Relaxed crystal structures

NiSc7Br12 (R-3), relaxed in r2SCAN+rVV10:
{"group": "R-3", "cell": {"a": 13.79, "c": 9.424}, "sites": [["Ni", "3a", 0, 0, 0], ["Sc", "3b", 0, 0, 0.5], ["Sc", "18f", 0.0451, 0.1616, 0.8522], ["Br", "18f", 0.0212, 0.586, 0.6606], ["Br", "18f", 0.0517, 0.1815, 0.3364]]}

Ca6NiMn2N6 (R-3), relaxed in r2SCAN+rVV10:
{"group": "R-3", "cell": {"a": 9.056, "c": 9.27}, "sites": [["Ni", "3a", 0, 0, 0], ["Mn", "6c", 0, 0, 0.3692], ["Ca", "18f", 0.0489, 0.2722, 0.1621], ["N", "18f", 0.2071, 0.1646, 0.3247]]}

Ca3Mn6NiAs6 (P1), relaxed in r2SCAN+rVV10:
{"group": "P1", "cell": {"a": 7.141, "b": 7.202, "c": 8.226, "alpha": 64.27, "beta": 64.46, "gamma": 60.29}, "sites": [["Ca", "1a", 0, 0, 0], ["Ca", "1a", 0.3287, 0.3289, 0.0141], ["Ca", "1a", 0.6635, 0.666, 0.0047], ["Mn", "1a", 0.1109, 0.4599, 0.6218], ["Mn", "1a", 0.2215, 0.8598, 0.381], ["Mn", "1a", 0.4547, 0.8146, 0.618], ["Mn", "1a", 0.5402, 0.2213, 0.3804], ["Mn", "1a", 0.8087, 0.1072, 0.6175], ["Mn", "1a", 0.8603, 0.5405, 0.3782], ["Ni", "1a", 0.4749, 0.4645, 0.6079], ["As", "1a", 0.0933, 0.741, 0.746], ["As", "1a", 0.2339, 0.5839, 0.2565], ["As", "1a", 0.4173, 0.0956, 0.7456], ["As", "1a", 0.5822, 0.9232, 0.2587], ["As", "1a", 0.7427, 0.4182, 0.7476], ["As", "1a", 0.9228, 0.2364, 0.2586]]}

NiTcO3 (R-3), relaxed in r2SCAN+rVV10:
{"group": "R-3", "cell": {"a": 4.984, "c": 14.22}, "sites": [["Ni", "6c", 0, 0, 0.3479], ["Tc", "6c", 0, 0, 0.153], ["O", "18f", 0.3138, -0.0004, 0.2492]]}

NiMnTc2O6 (R-3), relaxed in r2SCAN+rVV10:
{"group": "R-3", "cell": {"a": 5.082, "c": 28.489}, "sites": [["Ni", "6c", 0, 0, 0.1746], ["Mn", "6c", 0, 0, 0.6791], ["Tc", "6c", 0, 0, 0.0787], ["Tc", "6c", 0, 0, 0.5746], ["O", "18f", 0.6853, 0.9994, 0.1253], ["O", "18f", 0.6863, 0.9868, 0.6227]]}

NiCoTc2O6 (R-3), relaxed in r2SCAN+rVV10:
{"group": "R-3", "cell": {"a": 5.135, "c": 27.326}, "sites": [["Ni", "6c", 0, 0, 0.0722], ["Co", "6c", 0, 0, 0.5717], ["Tc", "6c", 0, 0, 0.1737], ["Tc", "6c", 0, 0, 0.673], ["O", "18f", 0.3092, 1.0074, 0.1256], ["O", "18f", 0.3121, 1.0072, 0.6258]]}

Ni2TiTcO6 (R-3), relaxed in r2SCAN+rVV10:
{"group": "R-3", "cell": {"a": 5.006, "c": 27.814}, "sites": [["Ni", "6c", 0, 0, 0.0737], ["Ni", "6c", 0, 0, 0.5774], ["Tc", "6c", 0, 0, 0.1738], ["Ti", "6c", 0, 0, 0.6783], ["O", "18f", 0.3124, -0.0003, 0.1248], ["O", "18f", 0.3148, 0.0131, 0.627]]}
